Relaxed structures: R-3m B13C2(0001) on P4mm BaTiO3(100)

3 cells of B13C2(0001) on 5 of BaTiO3(100), with [11-20] along [011]; the film is strained by +0.5% and −3.5% in the plane and +0.8% along its normal. The learned potential PET-MAD placed the film on the substrate, for up to three pairs of terminations. DFT then relaxed up to 6 Å on each side of the interface, with the rest of the substrate held and the rest of the film rigid, and the same atoms of each slab alone.

The interface (117 B, 25 Ba, 18 C, 75 O and 25 Ti atoms), relaxed in r2SCAN+rVV10:
260
Lattice="3.9762 4.0379 0 -11.9285 8.0758 0 0 0 44.8" pbc="T T F"
Ba 0.01 0.02 6.926
O -1.995 1.968 6.881
Ba -3.966 4.058 6.926
Ba 0.01 4.058 6.926
O -5.971 6.006 6.881
O -1.995 6.006 6.881
Ba -7.943 8.096 6.926
Ba -3.966 8.096 6.926
O -9.947 10.044 6.881
O -5.971 10.044 6.881
O -0.008 1.98 8.792
Ti -1.972 2.074 8.774
Ti 2.004 2.074 8.774
O -1.99 3.969 8.784
O 1.986 3.969 8.784
O -7.961 6.018 8.792
O -3.985 6.017 8.792
O -0.009 6.017 8.792
Ti -5.949 6.112 8.774
Ti -1.972 6.112 8.774
O -9.942 8.007 8.784
O -5.966 8.007 8.784
O -1.99 8.007 8.784
O -7.961 10.056 8.792
Ti -5.949 10.15 8.774
Ba 0.004 0.014 10.832
O -1.99 1.972 10.821
Ba -3.973 4.052 10.832
Ba 0.004 4.052 10.832
O -5.966 6.01 10.821
O -1.99 6.01 10.821
Ba -7.949 8.089 10.832
Ba -3.973 8.089 10.832
O -9.943 10.048 10.821
O -5.966 10.048 10.821
O 0 1.974 12.792
Ti -1.988 2.087 12.792
Ti 1.988 2.087 12.792
O -1.988 3.953 12.792
O 1.988 3.953 12.792
O -7.952 6.012 12.792
O -3.976 6.012 12.792
O 0 6.012 12.792
Ti -5.964 6.125 12.792
Ti -1.988 6.125 12.792
O -9.94 7.991 12.792
O -5.964 7.991 12.792
O -1.988 7.991 12.792
O -7.952 10.05 12.792
Ti -5.964 10.163 12.792
Ba 0 0.013 14.78
O -1.988 1.974 14.78
Ba -3.976 4.051 14.78
Ba 0 4.051 14.78
O -5.964 6.012 14.78
O -1.988 6.012 14.78
Ba -7.952 8.088 14.78
Ba -3.976 8.088 14.78
O -9.94 10.05 14.78
O -5.964 10.05 14.78
O 0 1.974 16.768
Ti -1.988 2.087 16.768
Ti 1.988 2.087 16.768
O -1.988 3.953 16.768
O 1.988 3.953 16.768
O -7.952 6.012 16.768
O -3.976 6.012 16.768
O 0 6.012 16.768
Ti -5.964 6.125 16.768
Ti -1.988 6.125 16.768
O -9.94 7.991 16.768
O -5.964 7.991 16.768
O -1.988 7.991 16.768
O -7.952 10.05 16.768
Ti -5.964 10.163 16.768
Ba 0 0.013 18.756
O -1.988 1.974 18.756
Ba -3.976 4.051 18.756
Ba 0 4.051 18.756
O -5.964 6.012 18.756
O -1.988 6.012 18.756
Ba -7.952 8.088 18.756
Ba -3.976 8.088 18.756
O -9.94 10.05 18.756
O -5.964 10.05 18.756
Ti -1.991 6.062 20.622
Ti -1.926 1.99 20.709
O 1.968 4.047 20.733
Ti -6.001 6.104 20.685
O -9.934 8.046 20.742
O -7.951 10.094 20.674
O -0.052 1.995 20.798
Ti 2.023 2.114 20.79
O -7.896 5.995 20.771
O -3.932 5.955 20.811
O -5.962 7.927 20.773
O -1.981 7.919 20.8
Ti -6.015 10.216 20.769
O -2.02 3.951 20.881
O -0.062 5.987 20.882
Ba -4.07 8.123 22.625
O -6.037 10.072 22.59
O -9.829 10.161 22.61
Ba -3.933 3.928 22.803
O -5.849 5.846 22.781
Ba -8.109 8.222 22.833
O -1.96 1.847 22.907
Ba -0.009 4.007 22.898
Ba -11.763 7.991 22.861
O -2.09 6.075 23.393
O -8.05 6.069 24.507
Ti -6.241 6.235 24.523
O -6.008 8.043 24.481
O 0.335 1.967 24.622
Ti -1.68 1.744 24.726
Ti -2.567 6.512 25.084
O -1.692 3.462 25.244
O 2.798 4.017 25.329
O 0.58 5.374 25.261
O -9.946 7.816 25.254
O -7.907 9.725 25.349
Ti -5.83 9.789 25.293
O -6.29 4.299 25.382
O -4.372 6.184 25.414
Ti -10.013 9.962 25.488
B 0.03 5.079 26.546
B -1.255 3.872 26.555
B 3.566 3.962 26.577
B -10.586 7.685 26.554
B -7.795 10.396 26.633
B -6.363 4.966 26.675
B -1.652 5.546 26.727
B -5.07 6.255 26.689
B -6.771 6.659 26.795
C -5.277 9.172 27.176
C 1.301 2.441 27.27
B 0.251 3.566 27.529
B 0.834 0.95 27.566
C -3.952 3.807 27.582
B -7.798 5.575 27.611
B -5.7 7.704 27.611
B -6.339 10.249 27.63
B 2.77 2.844 27.692
B -2.512 4.314 27.678
B -0.441 6.381 27.676
B -5.004 4.878 27.76
B -1.327 3.119 28.196
B 3.22 4.507 28.209
B 0.705 5.162 28.209
B -9.921 7.845 28.213
B -2.036 5.908 28.341
B -4.586 6.537 28.329
B -7.336 7.217 28.27
B -2.666 8.495 28.319
B -7.95 9.806 28.278
C -1.795 1.619 28.531
C -8.433 8.31 28.547
C -3.11 7.011 28.598
B -0.138 3.965 29.256
B -1.897 4.428 29.349
B -7.213 5.778 29.344
B -5.908 7.102 29.35
B -11.222 8.42 29.289
B -6.782 10.704 29.313
B -8.52 11.141 29.328
B -5.478 5.356 29.364
B -0.587 5.741 29.356
B -1.78 1.589 29.992
B -3.122 7 30.03
B -8.436 8.299 30.004
B 1.041 1.453 30.619
B 2.33 2.742 30.642
B 0.599 3.193 30.623
B -5.586 8.203 30.645
B -4.309 9.477 30.649
B -6.029 9.934 30.641
B -2.966 4.088 30.653
B -4.7 4.539 30.671
B -0.273 6.836 30.65
C -1.756 1.533 31.433
C -3.081 6.917 31.433
C -8.383 8.263 31.433
B -0.272 2.014 31.716
B -2.831 2.656 31.725
B 1.771 4.071 31.714
B -3.531 5.417 31.714
B -8.832 6.763 31.714
B -1.598 7.398 31.716
B -4.156 8.04 31.725
B -6.899 8.744 31.716
B -9.458 9.386 31.725
B 0.173 3.621 32.318
B -2.383 4.263 32.323
B -5.128 4.967 32.318
B -7.685 5.609 32.323
B -0.452 6.246 32.327
B -5.754 7.592 32.327
B -11.055 8.938 32.327
B -6.454 10.351 32.318
B -9.01 10.993 32.323
C -0.901 4.746 32.61
C -6.202 6.092 32.61
C -7.528 11.476 32.61
B 0.328 2.2 33.398
B -3.259 3.083 33.392
B -4.974 3.546 33.398
B 1.589 3.476 33.401
B -3.712 4.822 33.401
B -9.014 6.168 33.401
B -4.584 8.467 33.392
B -6.299 8.93 33.398
B -9.886 9.813 33.392
B -0.965 4.773 34.031
B -6.266 6.119 34.031
B -7.591 11.503 34.031
B -2.482 2.277 34.672
B -3.808 7.661 34.672
B -9.109 9.007 34.672
B -0.757 1.866 34.759
B 1.904 4.581 34.756
B -3.398 5.927 34.756
B -8.7 7.273 34.756
B -2.082 7.25 34.759
B -7.383 8.596 34.759
C -0.944 4.737 35.475
C -6.245 6.082 35.475
C -7.57 11.466 35.475
B -1.328 3.227 35.733
B -6.629 4.573 35.733
B 0.553 5.15 35.732
B -4.749 6.496 35.732
B -10.05 7.842 35.732
B -7.955 9.957 35.733
B 3.309 4.479 35.881
B -1.993 5.825 35.881
B -7.294 7.171 35.881
B -2.996 2.794 36.166
B -4.322 8.178 36.166
B -9.623 9.524 36.166
B -0.197 2.126 36.514
B 1.65 4.012 36.527
B -3.651 5.358 36.527
B -8.953 6.704 36.527
B -1.523 7.509 36.514
B -6.824 8.855 36.514
C 1.298 2.501 36.883
C -4.004 3.847 36.883
C -5.329 9.231 36.883
B -1.253 1.047 37.335
B -2.578 6.431 37.335
B -7.88 7.777 37.335
B -1.639 2.662 37.414
B 1.107 5.48 37.408
B -4.194 6.826 37.408
B -2.964 8.046 37.414
B -9.496 8.172 37.408
B -8.266 9.392 37.414
B -3.204 3.015 37.88
B -4.529 8.399 37.88
B -9.831 9.745 37.88

The strained slab of R-3m B13C2(0001) alone (117 B and 18 C atoms), relaxed in r2SCAN+rVV10:
135
Lattice="3.9762 4.0379 0 -11.9285 8.0758 0 0 0 25.6" pbc="T T F"
B -1.033 3.742 7.211
B 3.853 3.95 7.213
B 0.105 4.88 7.212
B -6.334 5.088 7.211
B -1.449 5.296 7.212
B -5.196 6.226 7.212
B -6.75 6.641 7.213
B -10.498 7.572 7.212
B -7.66 10.472 7.211
C 1.429 2.367 8.002
C -3.872 3.713 8.001
C -5.198 9.097 8.002
B 0.382 3.454 8.131
B -2.419 4.181 8.127
B -4.919 4.799 8.13
B -7.72 5.526 8.127
B -0.339 6.28 8.125
B -5.64 7.625 8.125
B -10.942 8.971 8.125
B -6.244 10.183 8.131
B -9.046 10.91 8.127
B -0.64 0.442 8.769
B -1.245 3.005 8.76
B 0.832 5.1 8.763
B -1.966 5.826 8.769
B -4.469 6.445 8.763
B -7.267 7.172 8.769
B -9.771 7.792 8.763
B -2.57 8.388 8.76
B -7.872 9.735 8.76
C -1.691 1.538 9.097
C -3.016 6.922 9.097
C -8.318 8.268 9.097
B -0.052 3.895 9.82
B -1.811 4.353 9.823
B -5.353 5.24 9.82
B -7.112 5.699 9.823
B -0.508 5.666 9.825
B -5.809 7.012 9.825
B -11.111 8.358 9.825
B -6.679 10.624 9.82
B -8.438 11.083 9.823
B -1.685 1.516 10.543
B -3.011 6.899 10.543
B -8.312 8.245 10.543
B 1.146 1.371 11.158
B 2.43 2.66 11.161
B 0.697 3.112 11.163
B -2.872 4.006 11.161
B -4.605 4.458 11.163
B -0.179 6.755 11.158
B -5.481 8.101 11.158
B -4.197 9.39 11.161
B -5.93 9.842 11.163
C -1.654 1.446 11.952
C -2.979 6.83 11.952
C -8.281 8.176 11.952
B -0.17 1.927 12.235
B -2.729 2.569 12.244
B 1.873 3.984 12.234
B -3.429 5.33 12.234
B -8.73 6.676 12.234
B -1.495 7.311 12.235
B -4.054 7.953 12.244
B -6.797 8.657 12.235
B -9.356 9.299 12.244
B 0.275 3.534 12.837
B -2.281 4.176 12.842
B -5.026 4.88 12.837
B -7.582 5.522 12.842
B -0.35 6.16 12.846
B -5.652 7.506 12.846
B -10.953 8.852 12.846
B -6.352 10.264 12.837
B -8.908 10.906 12.842
C -0.799 4.659 13.13
C -6.1 6.005 13.13
C -7.425 11.389 13.13
B 0.43 2.114 13.918
B -3.157 2.997 13.911
B 1.691 3.389 13.92
B -4.872 3.46 13.918
B -3.61 4.735 13.92
B -8.912 6.081 13.92
B -4.482 8.38 13.911
B -6.197 8.844 13.918
B -9.784 9.726 13.911
B -0.862 4.686 14.551
B -6.164 6.032 14.551
B -7.489 11.416 14.551
B -2.38 2.19 15.191
B -3.706 7.574 15.191
B -9.007 8.92 15.191
B -0.654 1.78 15.279
B 2.006 4.494 15.276
B -3.296 5.84 15.276
B -8.597 7.186 15.276
B -1.98 7.164 15.279
B -7.281 8.509 15.279
C -0.841 4.65 15.994
C -6.143 5.996 15.994
C -7.468 11.38 15.994
B -1.226 3.14 16.252
B -6.527 4.486 16.252
B 0.655 5.063 16.251
B -4.646 6.409 16.251
B -9.948 7.755 16.251
B -7.853 9.87 16.252
B 3.411 4.392 16.4
B -1.891 5.738 16.4
B -7.192 7.084 16.4
B -2.894 2.707 16.686
B -4.22 8.091 16.686
B -9.521 9.437 16.686
B -0.095 2.039 17.034
B 1.752 3.925 17.047
B -3.549 5.271 17.047
B -8.851 6.617 17.047
B -1.421 7.423 17.034
B -6.722 8.769 17.034
C 1.4 2.414 17.402
C -3.901 3.76 17.402
C -5.227 9.144 17.402
B -1.151 0.961 17.854
B -1.537 2.576 17.933
B 1.21 5.393 17.927
B -2.476 6.345 17.854
B -4.092 6.739 17.927
B -7.778 7.691 17.854
B -2.862 7.959 17.933
B -9.393 8.085 17.927
B -8.164 9.306 17.933
B -3.102 2.928 18.399
B -4.427 8.312 18.399
B -9.729 9.658 18.399

The interface (117 B, 25 Ba, 18 C, 75 O and 25 Ti atoms), relaxed in r2SCAN+rVV10:
260
Lattice="3.9762 4.0379 0 -11.9285 8.0758 0 0 0 44.8" pbc="T T F"
O -1.995 1.968 7.138
O -5.971 6.006 7.138
O -1.995 6.006 7.138
O -9.947 10.044 7.138
O -5.971 10.044 7.138
Ba 0.01 0.02 7.183
Ba -3.966 4.058 7.183
Ba 0.01 4.058 7.183
Ba -7.943 8.096 7.183
Ba -3.966 8.096 7.183
O -0.008 1.98 9.049
Ti -1.972 2.074 9.031
Ti 2.004 2.074 9.031
O -1.99 3.969 9.041
O 1.986 3.969 9.041
O -7.961 6.018 9.049
O -3.985 6.017 9.049
O -0.009 6.017 9.049
Ti -5.949 6.112 9.031
Ti -1.972 6.112 9.031
O -9.942 8.007 9.041
O -5.966 8.007 9.041
O -1.99 8.007 9.041
O -7.961 10.056 9.049
Ti -5.949 10.15 9.031
Ba 0.004 0.014 11.088
O -1.99 1.972 11.078
Ba -3.973 4.052 11.088
Ba 0.004 4.052 11.088
O -5.966 6.01 11.078
O -1.99 6.01 11.078
Ba -7.949 8.089 11.088
Ba -3.973 8.089 11.088
O -9.943 10.048 11.078
O -5.966 10.048 11.078
O 0 1.974 13.049
Ti -1.988 2.087 13.049
Ti 1.988 2.087 13.049
O -1.988 3.953 13.049
O 1.988 3.953 13.049
O -7.952 6.012 13.049
O -3.976 6.012 13.049
O 0 6.012 13.049
Ti -5.964 6.125 13.049
Ti -1.988 6.125 13.049
O -9.94 7.991 13.049
O -5.964 7.991 13.049
O -1.988 7.991 13.049
O -7.952 10.05 13.049
Ti -5.964 10.163 13.049
Ba 0 0.013 15.037
O -1.988 1.974 15.037
Ba -3.976 4.051 15.037
Ba 0 4.051 15.037
O -5.964 6.012 15.037
O -1.988 6.012 15.037
Ba -7.952 8.088 15.037
Ba -3.976 8.088 15.037
O -9.94 10.05 15.037
O -5.964 10.05 15.037
O 0 1.974 17.025
Ti -1.988 2.087 17.025
Ti 1.988 2.087 17.025
O -1.988 3.953 17.025
O 1.988 3.953 17.025
O -7.952 6.012 17.025
O -3.976 6.012 17.025
O 0 6.012 17.025
Ti -5.964 6.125 17.025
Ti -1.988 6.125 17.025
O -9.94 7.991 17.025
O -5.964 7.991 17.025
O -1.988 7.991 17.025
O -7.952 10.05 17.025
Ti -5.964 10.163 17.025
Ba 0 0.013 19.013
O -1.988 1.974 19.013
Ba -3.976 4.051 19.013
Ba 0 4.051 19.013
O -5.964 6.012 19.013
O -1.988 6.012 19.013
Ba -7.952 8.088 19.013
Ba -3.976 8.088 19.013
O -9.94 10.05 19.013
O -5.964 10.05 19.013
O 0.022 1.971 20.926
Ti -5.951 6.06 20.919
Ti -9.963 10.07 20.938
Ti -5.941 10.088 20.892
Ti -1.993 2.007 20.95
O -2.028 4.046 20.959
O 2.004 3.965 20.985
O -4.016 6.077 21.025
Ti -2.023 6.052 20.984
O -0.025 6.06 21.034
O -9.922 7.987 21.002
O -5.979 4.073 21.073
O -7.945 6.052 21.082
O -5.948 8.069 21.079
O -7.909 10.04 21.067
Ba -0.063 4.014 22.756
O -1.847 2.004 22.898
Ba -3.956 4.012 22.93
Ba -7.969 12.037 22.87
O -10.043 9.918 22.982
O -2.153 6.019 23.108
Ba -7.907 8.088 23.054
Ba -3.93 8.109 23.105
O -5.933 6.178 23.4
O -5.866 10.173 23.426
O 1.741 3.935 24.618
O 0.038 5.961 24.596
Ti -2.091 1.728 24.828
Ti 1.807 2.106 24.872
O -1.631 3.819 24.855
O -5.659 4.122 24.945
O -8.039 10.242 24.928
Ti -1.782 5.868 25.039
Ti -5.898 6.144 25.263
Ti -5.958 10.23 25.256
O 0.05 1.374 25.431
O -6.4 8.035 25.383
O -8.039 5.727 25.517
O -3.915 6.636 25.522
O -9.462 8.066 25.508
B -1.683 3.716 26.3
B -5.345 4.014 26.277
B -8.272 10.572 26.252
B -5.86 8.021 26.745
B 0.662 1.349 26.795
B -4.181 7.385 26.781
B -9.621 8.713 26.819
B -4.484 9.153 26.779
B -2.803 2.309 26.942
B 2.07 2.489 26.942
B -3.247 3.962 27.041
B -0.551 6.754 26.983
C -5.795 5.079 27.403
C -7.179 10.534 27.383
C -0.574 3.842 27.458
B 0.512 2.761 27.842
B -0.071 5.309 27.842
B -5.394 6.583 27.796
B -6.06 9.45 27.762
B -10.755 7.973 27.874
B -3.273 8.624 27.855
B -8.606 9.945 27.971
B -1.935 3.357 28.14
B -4.699 4.111 28.066
B -8.426 5.784 28.438
B -6.527 7.793 28.405
B 0.078 1.102 28.476
B 2.135 3.103 28.547
B -3.776 7.046 28.456
B -9.115 8.358 28.507
B -2.445 1.71 28.55
B -1.177 6.494 28.586
B -3.122 4.509 28.677
C 2.6 4.615 28.808
C -2.664 6.019 28.845
C -7.994 7.281 28.774
B -5.234 7.22 29.517
B -3.922 8.499 29.525
B -5.661 8.982 29.498
B 0.946 2.256 29.556
B 0.108 5.884 29.612
B -10.546 8.556 29.554
B -9.247 9.83 29.607
B -2.617 3.133 29.708
B -4.304 3.605 29.691
B -7.994 7.311 30.247
B 2.61 4.638 30.26
B -2.712 6.058 30.275
B 0.206 3.038 30.892
B -1.511 3.49 30.936
B -5.117 4.393 30.929
B -6.842 4.825 30.877
B -0.249 4.765 30.896
B -5.563 6.124 30.866
B -10.867 7.461 30.877
B -6.424 9.764 30.863
B -8.158 10.201 30.895
C 2.551 4.698 31.682
C -2.75 6.044 31.682
C -8.052 7.39 31.682
B -0.975 2.16 31.964
B 1.068 4.217 31.965
B -1.675 4.921 31.974
B -4.234 5.563 31.965
B -6.977 6.267 31.974
B -9.536 6.909 31.965
B -2.301 7.544 31.964
B -7.602 8.89 31.964
B -8.302 11.651 31.974
B 0.622 2.61 32.567
B -2.123 3.314 32.572
B -4.679 3.956 32.567
B -0.078 5.369 32.576
B -5.379 6.715 32.576
B -10.681 8.06 32.576
B -3.449 8.698 32.572
B -6.005 9.34 32.567
B -8.75 10.044 32.572
C -3.606 2.831 32.86
C -4.931 8.215 32.86
C -10.232 9.561 32.86
B -0.806 2.75 33.666
B 0.483 4.044 33.66
B -1.257 4.498 33.658
B -4.818 5.39 33.66
B -6.558 5.844 33.658
B -2.132 8.134 33.666
B -7.433 9.48 33.666
B -6.144 10.774 33.66
B -7.884 11.228 33.658
B -3.652 2.907 34.274
B -4.978 8.291 34.274
B -10.279 9.637 34.274
B -1.139 1.663 34.994
B 3.295 3.941 35.002
B 1.546 4.403 34.994
B -2.006 5.287 35.002
B -3.756 5.749 34.994
B -7.308 6.633 35.002
B -2.464 7.046 34.994
B -9.057 7.095 34.994
B -7.766 8.393 34.994
C -3.649 2.929 35.717
C -4.975 8.312 35.717
C -10.276 9.658 35.717
B -2.593 1.833 36.049
B -3.918 7.217 36.049
B -9.22 8.563 36.049
B 0.199 1.107 36.061
B 2.102 3.051 36.057
B -3.2 4.397 36.057
B -1.126 6.491 36.061
B -6.428 7.837 36.061
B -4.525 9.781 36.057
B -0.964 2.293 36.69
B 0.92 4.221 36.684
B -1.568 4.838 36.684
B -4.382 5.567 36.684
B -6.869 6.184 36.684
B -9.683 6.913 36.684
B -2.289 7.677 36.69
B -7.591 9.023 36.69
B -8.195 11.568 36.684
C -0.525 3.754 36.797
C -5.827 5.1 36.797
C -7.152 10.484 36.797
B -0.515 0.89 37.609
B 2.307 3.779 37.602
B -2.995 5.125 37.602
B 1.886 5.352 37.603
B -1.841 6.274 37.609
B -8.296 6.471 37.602
B -3.416 6.698 37.603
B -7.142 7.62 37.609
B -8.718 8.044 37.603

The strained slab of R-3m B13C2(0001) alone (117 B and 18 C atoms), relaxed in r2SCAN+rVV10:
135
Lattice="3.9762 4.0379 0 -11.9285 8.0758 0 0 0 25.6" pbc="T T F"
B 0.158 2.884 7.19
B -5.143 4.23 7.19
B -6.468 9.613 7.19
B 0.508 1.276 7.668
B 1.742 2.498 7.665
B -3.56 3.844 7.665
B -0.817 6.66 7.668
B -6.119 8.006 7.668
B -4.884 9.227 7.664
B -3.178 2.23 7.759
B -4.503 7.613 7.758
B -9.805 8.96 7.759
C -0.651 3.71 8.177
C -5.953 5.057 8.177
C -7.278 10.44 8.177
B -2.124 3.307 8.571
B -0.272 5.202 8.565
B -5.573 6.548 8.564
B -10.875 7.894 8.565
B -3.449 8.69 8.57
B -8.751 10.037 8.571
B 0.372 2.643 8.875
B -4.93 3.99 8.874
B -6.255 9.373 8.874
B 1.374 5.679 9.227
B -3.928 7.024 9.227
B -9.229 8.37 9.227
B -0.065 0.969 9.333
B 2.034 3.083 9.333
B -3.268 4.429 9.332
B -1.39 6.353 9.333
B -6.692 7.699 9.333
B -4.593 9.813 9.332
C 2.424 4.584 9.61
C -2.877 5.93 9.61
C -8.179 7.276 9.611
B -2.717 3.073 10.334
B -0.043 5.802 10.339
B -5.344 7.148 10.339
B -10.646 8.494 10.339
B -4.042 8.457 10.334
B -9.344 9.803 10.334
B 0.857 2.153 10.408
B -4.445 3.5 10.408
B -5.77 8.883 10.408
B 2.409 4.618 11.055
B -2.893 5.964 11.055
B -8.194 7.31 11.055
B 0.083 2.965 11.7
B -1.639 3.422 11.677
B -5.218 4.311 11.7
B -0.371 4.695 11.675
B -6.941 4.768 11.677
B -5.672 6.041 11.675
B -6.544 9.695 11.7
B -8.266 10.152 11.677
B -6.998 11.425 11.675
C 2.433 4.631 12.472
C -2.869 5.977 12.472
C -8.17 7.323 12.472
B -1.094 2.093 12.753
B 0.949 4.15 12.755
B -1.794 4.854 12.764
B -4.353 5.496 12.755
B -7.096 6.2 12.764
B -9.654 6.842 12.755
B -2.419 7.477 12.753
B -7.721 8.823 12.753
B -8.421 11.584 12.764
B 0.503 2.543 13.357
B -2.242 3.247 13.362
B -4.798 3.889 13.357
B -0.196 5.301 13.366
B -5.498 6.647 13.366
B -10.799 7.993 13.366
B -3.567 8.631 13.362
B -6.123 9.273 13.357
B -8.869 9.977 13.362
C -3.724 2.764 13.649
C -5.05 8.148 13.649
C -10.351 9.494 13.649
B 0.365 3.977 14.45
B -1.375 4.431 14.448
B -4.937 5.323 14.45
B -6.677 5.777 14.448
B -6.262 10.707 14.45
B -8.002 11.161 14.448
B -0.925 2.683 14.456
B -2.25 8.067 14.456
B -7.552 9.413 14.456
B -3.771 2.84 15.064
B -5.096 8.224 15.064
B -10.398 9.57 15.064
B -1.258 1.595 15.784
B 3.177 3.874 15.792
B 1.427 4.336 15.784
B -2.125 5.22 15.792
B -3.874 5.682 15.784
B -7.426 6.566 15.792
B -9.176 7.028 15.784
B -2.583 6.979 15.784
B -7.885 8.325 15.784
C -3.768 2.862 16.507
C -5.093 8.245 16.507
C -10.395 9.591 16.507
B 1.983 2.984 16.847
B -3.318 4.33 16.847
B 1.265 5.804 16.839
B -4.037 7.15 16.839
B -9.338 8.496 16.839
B -4.644 9.714 16.847
B 0.081 1.04 16.851
B -1.245 6.424 16.851
B -6.546 7.77 16.851
B -1.083 2.226 17.48
B 0.801 4.154 17.474
B -1.686 4.771 17.474
B -4.5 5.5 17.474
B -6.988 6.117 17.474
B -9.802 6.846 17.474
B -2.408 7.61 17.48
B -7.71 8.956 17.48
B -8.313 11.501 17.474
C -0.644 3.687 17.587
C -5.945 5.033 17.587
C -7.271 10.416 17.587
B -0.634 0.823 18.399
B 2.188 3.712 18.392
B -3.113 5.058 18.392
B 1.767 5.285 18.393
B -1.959 6.207 18.399
B -8.415 6.404 18.392
B -3.535 6.631 18.393
B -7.261 7.553 18.399
B -8.836 7.977 18.393
